Relaxed structures: Fm-3m YH2(110) on Im-3 CoSb3(110)

6 cells of YH2(110) on 2 of CoSb3(110), with [1-1-1] along [001]; the film is strained by +0.3% and +0.3% in the plane and +0.0% along its normal. The learned potential PET-MAD placed the film on the substrate, for up to three pairs of terminations. DFT then relaxed up to 6 Å on each side of the interface, with the rest of the substrate held and the rest of the film rigid, and the same atoms of each slab alone.

The interface (32 Co, 84 H, 96 Sb and 42 Y atoms), relaxed in r2SCAN+rVV10:
254
Lattice="5.2073 7.3643 0 -10.4147 7.3643 0 0 0 51.2" pbc="T T F"
Co -6.56 7.431 6.776
Co 1.251 7.431 6.776
Sb -7.865 9.313 7.498
Sb -0.054 9.314 7.498
Sb -3.426 4.216 7.554
Sb -7.737 5.483 7.558
Sb 0.074 5.483 7.558
Sb -6.029 11.58 7.554
Sb -1.018 2.501 8.671
Sb -5.137 7.417 8.679
Sb 2.674 7.417 8.679
Sb -3.622 9.865 8.671
Sb -9.443 6.685 9.575
Sb -1.632 6.685 9.575
Co 1.281 1.845 9.665
Sb -6.083 4.322 9.719
Sb 1.728 4.322 9.719
Co -3.873 5.501 9.682
Co -1.322 9.21 9.665
Co -6.476 12.865 9.682
Sb -6.932 8.633 10.737
Sb 0.879 8.633 10.737
Sb -2.676 3.628 10.795
Sb -5.279 10.992 10.795
Sb 0.03 1.807 11.847
Sb -7.762 5.488 11.758
Sb 0.049 5.488 11.758
Sb -2.573 9.171 11.847
Sb -4.287 6.73 11.866
Sb 3.524 6.73 11.866
Co -1.302 3.682 12.881
Co -6.509 7.364 12.881
Co 1.302 7.364 12.881
Co -3.906 11.046 12.881
Sb -2.642 5.554 13.895
Sb -8.72 8.004 13.895
Sb -0.909 8.004 13.895
Sb -5.246 12.918 13.895
Sb -2.642 1.868 13.995
Sb -5.246 9.233 13.995
Sb 0.039 3.74 15.009
Sb -6.117 6.081 15.009
Sb 1.694 6.081 15.009
Sb -2.565 11.104 15.009
Sb -4.298 3.039 16.023
Sb -6.902 10.403 16.023
Sb -0.91 0.643 16.117
Co 1.302 1.841 16.07
Co -3.905 5.523 16.07
Co 3.906 5.523 16.07
Sb -3.513 8.007 16.117
Co -1.302 9.205 16.07
Sb -1.694 4.965 17.131
Sb -7.85 7.306 17.131
Sb -0.039 7.306 17.131
Sb -4.298 12.329 17.131
Sb -2.565 1.814 18.145
Sb -5.169 9.178 18.145
Sb 0.91 3.042 18.245
Sb -5.169 5.493 18.245
Sb 2.642 5.493 18.245
Sb -1.694 10.406 18.245
Co -1.302 3.682 19.259
Co -6.509 7.364 19.259
Co 1.302 7.364 19.259
Co -3.906 11.046 19.259
Sb -3.513 4.322 20.272
Sb -7.85 9.236 20.272
Sb -0.039 9.236 20.272
Sb -6.117 11.686 20.272
Sb -7.85 5.551 20.372
Sb -0.039 5.551 20.372
Sb -0.91 2.399 21.386
Sb -5.169 7.422 21.386
Sb 2.642 7.422 21.386
Sb -3.513 9.763 21.386
Co 1.302 1.841 22.447
Co -3.905 5.523 22.447
Co 3.906 5.523 22.447
Sb -9.505 6.721 22.4
Sb -1.694 6.721 22.4
Co -1.302 9.205 22.447
Sb -6.117 4.325 22.495
Sb 1.694 4.325 22.495
Sb -2.642 3.624 23.508
Sb -6.902 8.647 23.508
Sb 0.909 8.647 23.508
Sb -5.246 10.989 23.508
Sb -7.772 5.496 24.522
Sb 0.039 5.496 24.522
Sb 0.039 1.811 24.622
Sb -4.298 6.724 24.622
Sb 3.513 6.724 24.622
Sb -2.565 9.175 24.622
Co -1.302 3.682 25.636
Co -6.509 7.364 25.636
Co 1.302 7.364 25.636
Co -3.906 11.046 25.636
Sb -2.679 5.536 26.629
Sb -0.934 7.948 26.633
Sb -2.614 1.85 26.73
Sb -8.717 8.046 26.67
Sb -5.256 9.245 26.717
Sb -5.197 12.961 26.665
Sb -6.196 6.075 27.742
Sb 0.01 3.812 27.785
Sb 1.755 6.105 27.795
Sb -2.582 11.071 27.8
Sb 0.817 10.408 28.619
Sb -6.948 10.501 28.644
Co 1.296 1.943 28.823
Co -3.994 5.494 28.769
Sb -3.561 7.965 28.832
Co -1.32 9.131 28.777
Sb -0.889 0.736 28.914
Co -6.42 12.936 28.853
Sb -1.762 5.023 29.927
Sb -7.855 7.295 29.942
Sb 0.02 7.32 29.897
Sb -4.301 12.089 30.024
Sb -2.588 2.154 30.739
Sb -5.517 8.98 30.694
Sb -5.436 5.184 30.808
Sb 1.024 3.471 30.936
Sb 2.966 5.615 31.157
Sb -1.447 9.907 31.189
Co -3.845 10.346 31.756
Co -1.31 3.868 32.133
Y -0.481 7.056 33.047
H -1.742 5.073 33.125
Y -2.348 12.287 33.103
Y -5.939 11.002 33.245
H -1.053 2.802 33.32
Y -3.976 5.854 33.302
H -2.625 7.554 33.344
H -3.7 10.4 33.343
H -0.145 0.367 33.409
H -6.107 6.595 33.428
Y 2.893 8.199 33.354
Y 1.128 2.157 33.532
H 0.792 8.776 33.454
H -7.153 9.081 33.458
H -4.476 12.68 33.515
H 1.512 6.567 33.596
H 2.378 3.908 33.675
H -5.479 4.381 33.727
H -1.004 8.309 34.972
Y -3.156 8.975 35.011
H -1.938 10.845 35.006
H -2.778 2.179 35.117
Y -1.461 4.022 35.147
H -3.595 4.657 35.111
H -7.925 5.94 35.105
H -0.207 5.9 35.073
H -4.456 7.121 35.084
H -5.34 9.639 35.071
Y 0.257 10.157 35.057
H 0.675 3.436 35.227
Y 1.975 5.27 35.237
H 3.32 7.054 35.203
Y -6.626 7.793 35.164
H -6.25 12.084 35.184
Y -4.92 13.889 35.211
H -8.778 8.292 35.252
H -5.349 4.065 36.906
H -1.897 5.289 36.943
H -6.205 6.491 36.944
Y -0.618 7.129 36.932
H -2.764 7.761 36.903
H 0.706 8.961 36.921
H -3.612 10.191 36.893
H -0.164 0.391 37.032
Y 1.129 2.204 37.02
H -1.037 2.825 36.984
H 2.459 4.019 37.01
Y -4.038 5.91 36.979
H 1.546 6.56 36.997
Y 2.896 8.365 36.977
H -7.096 8.997 36.987
Y -5.781 10.798 36.974
Y -2.321 12.018 36.959
H -4.468 12.616 36.978
H -2.756 2.216 38.795
H 0.715 3.443 38.795
Y -1.454 4.057 38.795
H -3.624 4.671 38.795
Y 2.017 5.284 38.795
H -7.964 5.898 38.795
H -0.152 5.898 38.795
H -4.492 7.125 38.795
H 3.319 7.126 38.795
Y -6.662 7.739 38.795
H -8.831 8.353 38.795
H -1.02 8.353 38.795
Y -3.19 8.967 38.795
H -5.36 9.58 38.795
Y 0.281 10.194 38.795
H -1.888 10.808 38.795
H -6.228 12.035 38.795
Y -4.926 13.876 38.795
H -0.147 0.361 40.627
Y 1.147 2.217 40.614
H -1.025 2.845 40.628
H -5.354 4.043 40.627
H 2.446 4.073 40.628
H -1.883 5.271 40.627
Y -4.06 5.899 40.614
H -6.233 6.527 40.628
H 1.589 6.498 40.627
Y -0.589 7.126 40.614
H -2.761 7.755 40.628
Y 2.883 8.354 40.614
H -7.09 8.953 40.627
H 0.711 8.982 40.628
H -3.618 10.18 40.627
Y -5.796 10.808 40.614
Y -2.324 12.036 40.614
H -4.497 12.664 40.628
H -2.768 2.236 42.454
H 0.704 3.463 42.454
Y -1.461 4.056 42.512
H -3.623 4.65 42.456
Y 2.01 5.284 42.512
H -7.975 5.918 42.454
H -0.152 5.878 42.456
H -4.504 7.146 42.454
H 3.32 7.105 42.456
Y -6.668 7.738 42.512
H -8.831 8.332 42.456
H -1.032 8.373 42.454
Y -3.197 8.966 42.512
H -5.359 9.56 42.456
Y 0.275 10.193 42.512
H -1.888 10.787 42.456
H -6.239 12.055 42.454
Y -4.933 13.875 42.512
Y 1.139 2.217 44.107
Y -4.069 5.899 44.107
Y -0.597 7.127 44.107
Y 2.874 8.354 44.107
Y -5.804 10.809 44.107
Y -2.333 12.036 44.107
H -0.181 0.443 44.423
H -1.007 2.764 44.418
H 2.465 3.992 44.418
H -5.388 4.125 44.423
H -1.917 5.352 44.423
H -6.214 6.446 44.418
H 1.555 6.58 44.423
H -2.742 7.674 44.418
H 0.729 8.901 44.418
H -7.124 9.034 44.423
H -3.653 10.262 44.423
H -4.478 12.583 44.418

The strained slab of Fm-3m YH2(110) alone (84 H and 42 Y atoms), relaxed in r2SCAN+rVV10:
126
Lattice="5.2073 7.3643 0 -10.4147 7.3643 0 0 0 25.6" pbc="T T F"
H -3.135 3.908 7.22
H -0.428 3.907 7.221
H 2.072 3.908 7.219
H -8.342 7.59 7.22
H -5.635 7.59 7.219
H -3.135 7.59 7.22
H -0.428 7.59 7.219
H 2.073 7.59 7.219
H 4.78 7.589 7.22
H -5.635 11.271 7.219
H -3.135 11.272 7.22
H -0.428 11.271 7.219
Y 0.822 2.067 7.49
Y -4.385 5.749 7.49
Y 0.822 5.749 7.49
Y -4.385 9.431 7.49
Y 0.823 9.431 7.49
Y -4.385 13.113 7.49
H -0.517 2.068 9.136
Y -1.781 3.909 9.107
H -3.046 5.749 9.136
H 2.162 5.749 9.136
H -5.724 5.751 9.135
H -0.517 5.751 9.135
Y -6.989 7.591 9.107
Y -1.781 7.591 9.107
Y 3.426 7.591 9.107
H -8.253 9.431 9.136
H -5.724 9.433 9.135
H -3.046 9.431 9.136
H -0.517 9.433 9.135
H 2.162 9.431 9.136
Y -6.989 11.273 9.107
Y -1.781 11.273 9.107
H -5.724 13.115 9.135
H -3.046 13.114 9.136
Y 0.822 2.069 10.975
H -3.071 3.908 10.975
H -0.493 3.913 10.975
H 2.136 3.908 10.975
Y -4.385 5.751 10.975
Y 0.822 5.751 10.975
H -8.278 7.59 10.975
H -5.7 7.595 10.975
H -3.071 7.59 10.975
H -0.493 7.595 10.975
H 2.137 7.59 10.975
H 4.715 7.595 10.975
Y -4.386 9.434 10.975
Y 0.822 9.434 10.975
H -5.7 11.277 10.975
H -3.071 11.272 10.975
H -0.493 11.277 10.975
Y -4.385 13.116 10.975
H -0.481 2.071 12.802
Y -1.782 3.912 12.802
H -5.688 5.753 12.802
H -3.084 5.753 12.802
H -0.481 5.753 12.802
H 2.123 5.753 12.802
Y -6.99 7.594 12.802
Y -1.782 7.594 12.802
Y 3.425 7.594 12.802
H -8.291 9.435 12.802
H -5.688 9.435 12.802
H -3.084 9.435 12.802
H -0.48 9.435 12.802
H 2.123 9.435 12.802
Y -6.99 11.276 12.802
Y -1.782 11.276 12.802
H -5.688 13.117 12.802
H -3.084 13.117 12.802
Y 0.823 2.069 14.62
H -3.068 3.912 14.634
H -0.495 3.913 14.633
H 2.139 3.912 14.634
Y -4.385 5.751 14.62
Y 0.823 5.751 14.62
H -8.275 7.594 14.634
H -5.703 7.595 14.633
H -3.068 7.594 14.634
H -0.496 7.595 14.633
H 2.139 7.594 14.634
H 4.712 7.595 14.633
Y -4.385 9.433 14.62
Y 0.823 9.433 14.62
H -5.703 11.277 14.633
H -3.068 11.277 14.634
H -0.496 11.277 14.633
Y -4.385 13.115 14.62
H -0.5 2.064 16.463
Y -1.781 3.905 16.518
H -5.707 5.747 16.463
H -3.061 5.748 16.46
H -0.5 5.747 16.463
H 2.146 5.748 16.46
Y -6.988 7.587 16.518
Y -1.781 7.587 16.518
Y 3.427 7.587 16.518
H -8.269 9.431 16.46
H -5.707 9.429 16.463
H -3.061 9.431 16.46
H -0.5 9.429 16.463
H 2.146 9.431 16.46
Y -6.988 11.269 16.518
Y -1.781 11.269 16.518
H -5.707 13.111 16.463
H -3.061 13.113 16.46
Y 0.826 2.061 18.114
Y -4.381 5.743 18.114
Y 0.826 5.743 18.114
Y -4.382 9.425 18.114
Y 0.826 9.425 18.114
Y -4.382 13.107 18.114
H -3.15 3.903 18.424
H -0.407 3.907 18.429
H 2.057 3.903 18.424
H -8.358 7.585 18.424
H -5.614 7.589 18.429
H -3.15 7.585 18.424
H -0.407 7.589 18.429
H 2.057 7.585 18.424
H 4.8 7.589 18.429
H -5.614 11.271 18.429
H -3.15 11.267 18.424
H -0.407 11.272 18.429

The interface (32 Co, 84 H, 96 Sb and 42 Y atoms), relaxed in r2SCAN+rVV10:
254
Lattice="5.2073 7.3643 0 -10.4147 7.3643 0 0 0 51.2" pbc="T T F"
Co -3.97 5.29 6.898
Co -6.573 12.654 6.898
Sb 1.929 3.842 7.039
Sb -0.675 11.207 7.039
Sb -6.895 8.654 7.737
Sb 0.916 8.654 7.737
Sb -2.613 3.575 7.831
Sb -5.217 10.94 7.831
Sb -0.001 1.815 8.769
Sb -4.342 6.766 8.769
Sb 3.469 6.766 8.769
Sb -2.604 9.18 8.769
Sb 0.364 5.242 8.959
Sb -2.24 12.606 8.959
Co -1.289 3.678 9.926
Co -6.525 7.354 9.879
Co 1.286 7.354 9.879
Co -3.893 11.042 9.926
Sb -8.759 8.014 10.835
Sb -0.948 8.014 10.835
Sb -2.658 5.577 10.854
Sb -5.261 12.942 10.854
Sb -5.23 9.214 10.971
Sb 2.581 9.214 10.971
Sb 0.037 3.739 12.034
Sb -6.12 6.09 12.024
Sb 1.691 6.09 12.024
Sb -2.566 11.104 12.034
Sb -4.298 3.039 13.009
Sb -6.902 10.403 13.009
Sb -0.91 0.643 13.103
Co 1.302 1.841 13.056
Co -3.905 5.523 13.056
Co 3.906 5.523 13.056
Sb -3.513 8.007 13.103
Co -1.302 9.205 13.056
Sb -1.694 4.965 14.117
Sb -7.85 7.306 14.117
Sb -0.039 7.306 14.117
Sb -4.298 12.329 14.117
Sb -2.565 1.814 15.131
Sb -5.169 9.178 15.131
Sb 0.91 3.042 15.231
Sb -5.169 5.493 15.231
Sb 2.642 5.493 15.231
Sb -1.694 10.406 15.231
Co -1.302 3.682 16.245
Co -6.509 7.364 16.245
Co 1.302 7.364 16.245
Co -3.906 11.046 16.245
Sb -3.513 4.322 17.259
Sb -7.85 9.236 17.259
Sb -0.039 9.236 17.259
Sb -6.117 11.686 17.259
Sb -7.85 5.551 17.359
Sb -0.039 5.551 17.359
Sb -0.91 2.399 18.372
Sb -5.169 7.422 18.372
Sb 2.642 7.422 18.372
Sb -3.513 9.763 18.372
Co 1.302 1.841 19.434
Co -3.905 5.523 19.434
Co 3.906 5.523 19.434
Sb -9.505 6.721 19.386
Sb -1.694 6.721 19.386
Co -1.302 9.205 19.434
Sb -6.117 4.325 19.481
Sb 1.694 4.325 19.481
Sb -2.642 3.624 20.495
Sb -6.902 8.647 20.495
Sb 0.909 8.647 20.495
Sb -5.246 10.989 20.495
Sb -7.772 5.496 21.509
Sb 0.039 5.496 21.509
Sb 0.039 1.811 21.609
Sb -4.298 6.724 21.609
Sb 3.513 6.724 21.609
Sb -2.565 9.175 21.609
Co -1.302 3.682 22.622
Co -6.509 7.364 22.622
Co 1.302 7.364 22.622
Co -3.906 11.046 22.622
Sb -2.642 5.554 23.636
Sb -8.72 8.004 23.636
Sb -0.909 8.004 23.636
Sb -5.246 12.918 23.636
Sb -2.642 1.868 23.736
Sb -5.246 9.233 23.736
Sb 0.039 3.74 24.75
Sb -6.117 6.081 24.75
Sb 1.694 6.081 24.75
Sb -2.565 11.104 24.75
Co 1.302 1.841 25.811
Sb -4.298 3.039 25.764
Co -3.905 5.523 25.811
Co 3.906 5.523 25.811
Co -1.302 9.205 25.811
Sb -6.902 10.403 25.764
Sb -0.91 0.643 25.858
Sb -3.513 8.007 25.858
Sb -4.271 12.345 26.83
Sb -1.714 4.942 26.919
Sb -7.878 7.322 26.86
Sb -0.03 7.267 26.867
Sb -5.23 9.256 27.819
Sb 2.595 9.134 27.896
Sb 0.895 3.015 28.008
Sb 2.737 5.408 28.037
Sb -5.215 5.524 27.956
Sb -1.608 10.427 27.95
Co -6.569 7.439 28.944
Co -3.816 11.073 28.897
Co 1.324 7.248 29.002
Co -1.449 3.652 29.072
Sb -10.179 7.661 29.942
Sb 0.131 5.283 30.129
Sb -0.075 9.006 30.065
Sb -5.893 11.686 30.135
Sb -3.722 4.31 30.169
Sb -7.976 5.717 30.225
Co 0.64 2.707 30.427
Sb -7.355 9.318 30.634
Sb -3.145 9.46 30.584
Sb -4.921 7.362 30.7
Sb 2.8 7.284 31.115
Sb -1.537 2.678 31.545
Sb -1.803 6.186 32.123
Co -1.487 8.625 32.172
Y -4.518 13.058 32.891
Y 1.055 1.983 33.106
Y 0.95 9.593 33.052
Y 1.035 5.649 33.159
Y -4.554 5.753 33.185
H -0.516 8.073 33.2
H -0.512 11.263 33.171
H -0.303 0.23 33.34
H 2.269 3.893 33.275
H -8.376 7.428 33.314
Y -4.53 9.331 33.29
H -5.65 11.221 33.344
H -3.344 11.253 33.344
H -5.816 7.518 33.395
H -3.511 4.023 33.811
H 0.169 3.864 33.859
H 1.446 7.632 34.057
H -3.924 7.532 34.433
Y -1.682 3.99 34.815
Y -1.811 7.627 34.947
Y -1.852 11.19 34.92
H -5.669 13.107 34.94
H -3.126 13.055 34.946
H -0.43 2.049 34.976
H -2.946 2.146 34.965
H -5.742 5.681 35.037
H 2.22 5.702 35.027
H -0.326 5.871 34.98
Y 3.488 7.62 34.974
H -8.245 9.426 35.041
H -3.115 9.453 35.031
H -0.338 9.498 34.991
H -2.974 5.739 35.11
Y -7.094 7.529 35.074
H -5.746 9.372 35.103
Y -6.926 11.261 35.078
H -3.027 3.926 36.767
H 2.11 3.917 36.842
H -0.457 3.955 36.777
H -5.665 7.569 36.847
H -3.058 7.582 36.831
H -0.45 7.615 36.799
H 2.147 7.623 36.797
H 4.745 7.603 36.807
H -3.085 11.261 36.824
H -0.463 11.275 36.786
Y -4.379 13.104 36.839
Y 0.831 2.071 36.87
Y -4.372 5.747 36.868
Y 0.87 5.773 36.884
H -8.344 7.585 36.886
Y -4.367 9.428 36.892
Y 0.857 9.476 36.857
H -5.628 11.261 36.869
H -0.459 2.074 38.665
Y -1.761 3.915 38.665
H -5.666 5.756 38.665
H -3.062 5.756 38.665
H -0.459 5.756 38.665
H 2.145 5.756 38.665
Y -6.968 7.597 38.665
Y -1.761 7.597 38.665
Y 3.447 7.597 38.665
H -8.27 9.438 38.665
H -5.666 9.438 38.665
H -3.062 9.438 38.665
H -0.459 9.438 38.665
H 2.145 9.438 38.665
Y -6.968 11.28 38.665
Y -1.761 11.28 38.665
H -5.666 13.121 38.665
H -3.063 13.121 38.665
Y 0.844 2.072 40.484
H -3.046 3.916 40.498
H -0.474 3.916 40.497
H 2.161 3.916 40.498
Y -4.363 5.755 40.484
Y 0.844 5.755 40.484
H -8.254 7.598 40.498
H -5.681 7.598 40.497
H -3.046 7.598 40.498
H -0.474 7.598 40.497
H 2.161 7.598 40.498
H 4.734 7.598 40.497
Y -4.363 9.437 40.484
Y 0.844 9.437 40.484
H -5.681 11.28 40.497
H -3.046 11.28 40.498
H -0.474 11.28 40.497
Y -4.363 13.119 40.484
H -0.478 2.068 42.326
H -5.686 5.75 42.326
H -3.04 5.752 42.324
H -0.478 5.75 42.326
H 2.168 5.752 42.324
H -8.247 9.434 42.324
H -5.686 9.432 42.326
H -3.04 9.434 42.324
H -0.479 9.432 42.326
H 2.168 9.434 42.324
H -5.686 13.115 42.326
H -3.04 13.116 42.324
Y -1.759 3.909 42.382
Y -6.966 7.591 42.382
Y -1.759 7.591 42.382
Y 3.448 7.591 42.382
Y -6.967 11.273 42.382
Y -1.759 11.273 42.382
Y 0.848 2.064 43.977
Y -4.36 5.747 43.977
Y 0.847 5.747 43.977
Y -4.36 9.429 43.977
Y 0.848 9.429 43.977
Y -4.36 13.111 43.977
H -3.129 3.906 44.288
H -0.385 3.911 44.292
H 2.079 3.907 44.288
H -8.336 7.589 44.288
H -5.593 7.593 44.292
H -3.129 7.589 44.288
H -0.385 7.593 44.292
H 2.079 7.589 44.288
H 4.822 7.593 44.292
H -5.593 11.275 44.292
H -3.129 11.271 44.288
H -0.385 11.275 44.292
